Relaxed surfaces of ErNb4Se8 (P63/mmc)

Miller indices refer to the conventional cell with roughly a = 7.0 Å, c = 13.9 Å. A slab's termination, or an adsorbate's site, needn't be the most stable one. Unless it was free, the lattice is the bulk crystal's, which may come from another functional.

A (0001) slab (4 Er, 16 Nb and 32 Se atoms), relaxed in r2SCAN:
52
Lattice="7.0275 0 0 0 12.1721 0 0 0 29.1386" pbc="T T F"
Er 0 0.028 8.178
Se 3.514 2.042 9.355
Se 0 2.235 9.402
Se 0 8.072 9.443
Se 1.87 11.019 9.414
Se 5.157 11.019 9.414
Se 1.778 5.118 9.486
Se 5.25 5.118 9.486
Se 3.514 8.035 9.505
Nb 1.792 1.013 11.019
Nb 5.236 1.013 11.019
Nb 3.514 3.999 11.094
Nb 0 4.132 11.102
Nb 0 10.076 11.086
Nb 3.514 10.062 11.125
Nb 1.706 7.126 11.152
Nb 5.322 7.126 11.152
Se 3.514 1.976 12.697
Se 0 2.051 12.667
Se 1.783 11.15 12.714
Se 5.244 11.15 12.714
Se 1.737 5.029 12.784
Se 5.291 5.029 12.784
Se 0 8.144 12.817
Se 3.514 8.143 12.82
Er 0 0.027 14.534
Er 3.514 6.059 14.606
Se 0 10.115 16.32
Se 3.514 10.114 16.323
Se 1.777 1.056 16.356
Se 5.25 1.056 16.356
Se 0 4.109 16.443
Se 1.731 7.108 16.426
Se 5.297 7.108 16.426
Se 3.514 4.035 16.473
Nb 3.514 1.954 18.038
Nb 0 2.087 18.046
Nb 0 8.196 18.014
Nb 1.808 11.132 17.988
Nb 5.22 11.132 17.988
Nb 1.722 5.073 18.12
Nb 5.306 5.073 18.12
Nb 3.514 8.182 18.053
Se 0 10.223 19.635
Se 1.736 0.968 19.654
Se 5.292 0.968 19.654
Se 3.514 3.851 19.738
Se 1.644 7.239 19.726
Se 5.384 7.239 19.726
Se 3.514 10.186 19.697
Se 0 4.043 19.785
Er 3.514 6.058 20.962

A (0001) slab with H added as an adsorbate (4 Er, 1 H, 16 Nb and 32 Se atoms, net moment 0.2 μB), relaxed in r2SCAN with the first 27 atoms held:
53
Lattice="7.0275 0 0 0 12.1721 0 0 0 29.1386" pbc="T T F"
Er 0 0.028 6.928
Se 3.514 2.042 8.105
Se 0 2.235 8.152
Se 1.778 5.118 8.236
Se 5.25 5.118 8.236
Se 0 8.072 8.193
Se 1.87 11.019 8.164
Se 5.157 11.019 8.164
Se 3.514 8.035 8.255
Nb 1.792 1.013 9.769
Nb 5.236 1.013 9.769
Nb 3.514 3.999 9.844
Nb 0 10.076 9.836
Nb 0 4.132 9.852
Nb 1.706 7.126 9.902
Nb 5.322 7.126 9.902
Nb 3.514 10.062 9.875
Se 3.514 1.976 11.447
Se 0 2.051 11.417
Se 1.737 5.029 11.534
Se 5.291 5.029 11.534
Se 1.783 11.15 11.464
Se 5.244 11.15 11.464
Se 0 8.144 11.567
Se 3.514 8.143 11.57
Er 0 0.027 13.284
Er 3.514 6.059 13.356
Se 1.783 1.042 15.11
Se 5.244 1.042 15.11
Se 0 4.083 15.123
Se 0 10.114 15.084
Se 3.514 10.128 15.054
Se 3.514 4.021 15.195
Se 1.724 7.116 15.162
Se 5.304 7.116 15.162
Nb 1.816 11.119 16.744
Nb 5.211 11.119 16.744
Nb 3.514 1.968 16.79
Nb 0 2.09 16.776
Nb 1.689 5.048 16.818
Nb 5.338 5.048 16.818
Nb 0 8.18 16.778
Nb 3.514 8.21 16.779
Se 1.735 0.974 18.393
Se 5.293 0.974 18.393
Se 3.514 3.948 18.448
Se 1.698 7.176 18.438
Se 5.329 7.176 18.438
Se 0 10.206 18.388
Se 0 4.036 18.498
Se 3.514 10.175 18.452
Er 3.514 6.072 20.036
H 3.514 6.061 21.987
